Relaxed structures: Pm-3m SrTiO3(110) on R-3m KLaO2(10-14)

4 cells of SrTiO3(110) on 3 of KLaO2(10-14), with [001] along [20-2-1]; the film is strained by +0.7% and −3.9% in the plane and +1.1% along its normal. The learned potential PET-MAD placed the film on the substrate, for up to three pairs of terminations. DFT then relaxed up to 6 Å on each side of the interface, with the rest of the substrate held and the rest of the film rigid, and the same atoms of each slab alone.

The interface (21 K, 21 La, 126 O, 28 Sr and 28 Ti atoms), relaxed in r2SCAN+rVV10:
224
Lattice="0 7.5034 0 -11.1099 0 0 0 0 51.2" pbc="T T F"
K -11.106 4.115 6.897
K -7.402 4.115 6.897
K -3.699 4.115 6.897
O -9.26 6.309 6.992
O -5.557 6.309 6.992
O -1.853 6.309 6.992
La -7.407 0.26 7.057
La -3.704 0.26 7.057
La -0.001 0.26 7.057
O -9.259 1.926 7.242
O -5.556 1.926 7.242
O -1.853 1.926 7.242
O -11.108 0.546 9.392
O -7.404 0.546 9.392
O -3.701 0.546 9.392
La -9.261 2.17 9.597
La -5.558 2.17 9.597
La -1.855 2.17 9.597
K -9.257 5.883 9.658
K -5.553 5.883 9.658
K -1.85 5.883 9.658
O -7.408 3.742 9.838
O -3.704 3.742 9.838
O -0.001 3.742 9.838
O -9.258 2.35 12.072
O -5.555 2.35 12.072
O -1.852 2.35 12.072
K -7.407 0.192 12.268
K -3.703 0.192 12.268
K 0 0.192 12.268
La -7.407 3.944 12.268
La -3.703 3.944 12.268
La 0 3.944 12.268
O -9.258 5.538 12.463
O -5.555 5.538 12.463
O -1.852 5.538 12.463
O -7.407 4.178 14.708
O -3.703 4.178 14.708
O 0 4.178 14.708
K -9.258 2.02 14.903
K -5.555 2.02 14.903
K -1.852 2.02 14.903
La -9.258 5.772 14.903
La -5.555 5.772 14.903
La -1.852 5.772 14.903
O -7.407 7.366 15.098
O -3.703 7.366 15.098
O 0 7.366 15.098
O -9.258 6.005 17.343
O -5.555 6.005 17.343
O -1.852 6.005 17.343
La -7.407 0.096 17.538
La -3.703 0.096 17.538
La 0 0.096 17.538
K -7.407 3.848 17.538
K -3.703 3.848 17.538
K 0 3.848 17.538
O -9.258 1.69 17.734
O -5.555 1.69 17.734
O -1.852 1.69 17.734
O -11.104 0.314 19.973
O -7.401 0.289 19.993
O -3.71 0.296 19.982
K -1.84 5.632 20.088
La -9.257 1.89 20.206
La -5.558 1.877 20.226
La -1.844 1.886 20.166
K -9.275 5.646 20.196
K -5.544 5.663 20.192
O -11.092 3.488 20.401
O -3.74 3.531 20.446
O -7.386 3.515 20.457
O -1.864 2.092 22.5
O -9.27 2.123 22.599
O -5.517 2.119 22.604
O -1.853 5.217 22.634
La -3.623 3.717 22.768
La -0.048 3.739 22.776
K -7.462 7.438 22.843
K -0.09 7.411 22.848
La -7.438 3.7 22.851
K -3.535 7.435 22.88
O -9.299 5.186 22.951
O -5.461 5.204 23.417
O -7.111 3.475 25.369
O -1.372 3.55 25.362
O -7.047 7.435 25.399
O -1.398 7.382 25.369
Sr -5.724 5.448 25.762
O -3.351 1.717 26.141
O -3.201 5.453 26.201
O -8.94 1.699 26.35
Ti -2.8 3.571 26.425
O -8.817 5.462 26.351
Ti -2.811 7.349 26.419
Sr -5.792 1.721 26.481
Ti -8.442 3.573 26.537
Sr -0.223 5.473 26.478
Ti -8.4 7.343 26.515
Sr -0.242 1.701 26.591
O -4.614 3.646 27.722
O -4.618 7.279 27.718
O -10.178 3.623 27.79
O -10.178 7.293 27.805
O -7.412 3.519 28.012
O -1.858 3.514 27.961
O -7.414 7.397 28.028
O -1.863 7.398 27.959
O -5.832 1.708 29.232
Ti -5.767 3.602 29.191
O -0.462 5.456 29.218
Ti -5.771 7.315 29.184
Sr -3.066 1.703 29.34
O -0.331 1.707 29.259
Ti -0.246 3.591 29.279
Sr -8.563 5.462 29.306
O -5.944 5.458 29.348
Sr -3.085 5.46 29.258
Ti -0.242 7.324 29.275
Sr -8.586 1.702 29.352
O -10.025 3.615 30.616
O -4.434 3.588 30.594
O -10.027 7.299 30.621
O -4.435 7.327 30.594
O -7.25 3.55 30.698
O -1.677 3.566 30.691
O -1.68 7.347 30.693
O -7.25 7.365 30.703
O -8.622 1.705 32.047
Sr -5.844 1.705 32.047
O -3.067 1.705 32.047
Sr -0.289 1.705 32.047
Ti -8.622 3.581 32.047
Ti -3.067 3.581 32.047
O -8.622 5.456 32.047
Sr -5.844 5.456 32.047
O -3.067 5.456 32.047
Sr -0.289 5.456 32.047
Ti -8.622 7.332 32.047
Ti -3.067 7.332 32.047
O -10.011 3.581 33.442
O -7.233 3.581 33.442
O -4.456 3.581 33.442
O -1.678 3.581 33.442
O -10.011 7.332 33.442
O -7.233 7.332 33.442
O -4.456 7.332 33.442
O -1.678 7.332 33.442
Sr -8.622 1.705 34.837
O -5.844 1.705 34.837
Sr -3.067 1.705 34.837
O -0.289 1.705 34.837
Ti -5.844 3.581 34.837
Ti -0.289 3.581 34.837
Sr -8.622 5.456 34.837
O -5.844 5.456 34.837
Sr -3.067 5.456 34.837
O -0.289 5.456 34.837
Ti -5.844 7.332 34.837
Ti -0.289 7.332 34.837
O -10.011 3.581 36.232
O -7.233 3.581 36.232
O -4.456 3.581 36.232
O -1.678 3.581 36.232
O -10.011 7.332 36.232
O -7.233 7.332 36.232
O -4.456 7.332 36.232
O -1.678 7.332 36.232
O -8.622 1.705 37.627
Sr -5.844 1.705 37.627
O -3.067 1.705 37.627
Sr -0.289 1.705 37.627
Ti -8.622 3.581 37.627
Ti -3.067 3.581 37.627
O -8.622 5.456 37.627
Sr -5.844 5.456 37.627
O -3.067 5.456 37.627
Sr -0.289 5.456 37.627
Ti -8.622 7.332 37.627
Ti -3.067 7.332 37.627
O -10.011 3.581 39.022
O -7.233 3.581 39.022
O -4.456 3.581 39.022
O -1.678 3.581 39.022
O -10.011 7.332 39.022
O -7.233 7.332 39.022
O -4.456 7.332 39.022
O -1.678 7.332 39.022
Sr -8.561 1.705 40.389
O -5.895 1.706 40.432
Sr -3.006 1.705 40.389
O -0.34 1.706 40.432
Ti -5.753 3.582 40.428
Ti -0.198 3.582 40.428
Sr -8.561 5.456 40.389
O -5.895 5.457 40.432
Sr -3.006 5.456 40.389
O -0.34 5.457 40.432
Ti -5.753 7.334 40.428
Ti -0.198 7.334 40.428
O -7.346 3.58 41.74
O -1.79 3.58 41.74
O -7.346 7.332 41.74
O -1.79 7.332 41.74
O -10.096 3.582 41.862
O -4.541 3.582 41.862
O -10.096 7.334 41.862
O -4.541 7.334 41.862
Sr -5.698 1.707 43.165
Sr -0.143 1.707 43.165
Sr -5.698 5.458 43.165
Sr -0.143 5.458 43.165
Ti -8.28 3.582 43.304
Ti -2.725 3.582 43.304
Ti -8.28 7.334 43.304
Ti -2.725 7.334 43.304
O -8.803 1.707 43.502
O -3.248 1.707 43.502
O -8.803 5.459 43.502
O -3.248 5.459 43.502
O -6.86 3.582 44.306
O -1.305 3.582 44.306
O -6.86 7.334 44.306
O -1.305 7.334 44.306

The strained slab of Pm-3m SrTiO3(110) alone (84 O, 28 Sr and 28 Ti atoms), relaxed in r2SCAN+rVV10:
140
Lattice="0 7.5034 0 -11.1099 0 0 0 0 32" pbc="T T F"
O -6.886 3.562 6.546
O -1.331 3.561 6.546
O -6.886 7.313 6.546
O -1.331 7.314 6.546
O -8.819 1.685 7.356
O -3.266 1.686 7.353
O -8.82 5.437 7.354
O -3.263 5.437 7.357
Ti -8.306 3.562 7.545
Ti -2.751 3.561 7.545
Ti -8.306 7.313 7.545
Ti -2.751 7.314 7.545
Sr -5.721 1.685 7.663
Sr -0.165 1.685 7.664
Sr -5.719 5.437 7.663
Sr -0.166 5.437 7.663
O -10.117 3.562 8.959
O -4.562 3.561 8.959
O -10.117 7.313 8.959
O -4.562 7.313 8.959
O -7.369 3.562 9.113
O -1.814 3.559 9.113
O -7.369 7.312 9.113
O -1.815 7.315 9.113
Sr -8.578 1.685 10.441
O -5.909 1.685 10.4
Sr -3.023 1.685 10.443
O -0.352 1.685 10.402
Ti -5.764 3.561 10.405
Ti -0.209 3.561 10.405
Sr -8.578 5.437 10.442
O -5.908 5.437 10.401
Sr -3.023 5.437 10.441
O -0.355 5.437 10.399
Ti -5.764 7.313 10.405
Ti -0.209 7.313 10.405
O -10.002 3.562 11.783
O -7.229 3.561 11.844
O -4.447 3.561 11.783
O -1.674 3.561 11.844
O -10.002 7.312 11.783
O -7.229 7.313 11.844
O -4.447 7.313 11.783
O -1.674 7.313 11.844
O -8.601 1.685 13.206
Sr -5.824 1.685 13.206
O -3.046 1.685 13.206
Sr -0.269 1.685 13.206
Ti -8.601 3.561 13.206
Ti -3.046 3.561 13.206
O -8.601 5.437 13.206
Sr -5.824 5.437 13.206
O -3.046 5.437 13.206
Sr -0.269 5.437 13.206
Ti -8.601 7.313 13.206
Ti -3.046 7.313 13.206
O -9.99 3.561 14.601
O -7.212 3.561 14.601
O -4.435 3.561 14.601
O -1.657 3.561 14.601
O -9.99 7.313 14.601
O -7.212 7.313 14.601
O -4.435 7.313 14.601
O -1.657 7.313 14.601
Sr -8.601 1.685 15.996
O -5.824 1.685 15.996
Sr -3.046 1.685 15.996
O -0.269 1.685 15.996
Ti -5.824 3.561 15.996
Ti -0.269 3.561 15.996
Sr -8.601 5.437 15.996
O -5.824 5.437 15.996
Sr -3.046 5.437 15.996
O -0.269 5.437 15.996
Ti -5.824 7.313 15.996
Ti -0.269 7.313 15.996
O -9.99 3.561 17.391
O -7.212 3.561 17.391
O -4.435 3.561 17.391
O -1.657 3.561 17.391
O -9.99 7.313 17.391
O -7.212 7.313 17.391
O -4.435 7.313 17.391
O -1.657 7.313 17.391
O -8.601 1.685 18.785
Sr -5.824 1.685 18.785
O -3.046 1.685 18.785
Sr -0.269 1.685 18.785
Ti -8.601 3.561 18.785
Ti -3.046 3.561 18.785
O -8.601 5.437 18.785
Sr -5.824 5.437 18.785
O -3.046 5.437 18.785
Sr -0.269 5.437 18.785
Ti -8.601 7.313 18.785
Ti -3.046 7.313 18.785
O -9.99 3.561 20.18
O -7.212 3.561 20.18
O -4.435 3.561 20.18
O -1.657 3.561 20.18
O -9.99 7.313 20.18
O -7.212 7.313 20.18
O -4.435 7.313 20.18
O -1.657 7.313 20.18
Sr -8.54 1.685 21.548
Sr -2.986 1.685 21.548
Sr -8.54 5.437 21.548
Sr -2.986 5.437 21.548
O -5.874 1.686 21.591
O -0.319 1.686 21.591
Ti -5.732 3.562 21.587
Ti -0.177 3.562 21.587
O -5.874 5.438 21.591
O -0.319 5.438 21.591
Ti -5.732 7.314 21.587
Ti -0.177 7.314 21.587
O -7.325 3.56 22.898
O -1.77 3.56 22.898
O -7.325 7.312 22.898
O -1.77 7.312 22.898
O -10.075 3.563 23.02
O -4.52 3.563 23.02
O -10.075 7.314 23.02
O -4.52 7.314 23.02
Sr -5.677 1.687 24.323
Sr -0.122 1.687 24.323
Sr -5.677 5.439 24.323
Sr -0.122 5.439 24.323
Ti -8.259 3.562 24.463
Ti -2.704 3.562 24.463
Ti -8.259 7.314 24.463
Ti -2.704 7.314 24.463
O -8.782 1.687 24.66
O -3.227 1.687 24.66
O -8.782 5.439 24.66
O -3.227 5.439 24.66
O -6.839 3.562 25.464
O -1.284 3.562 25.464
O -6.839 7.314 25.464
O -1.284 7.314 25.464
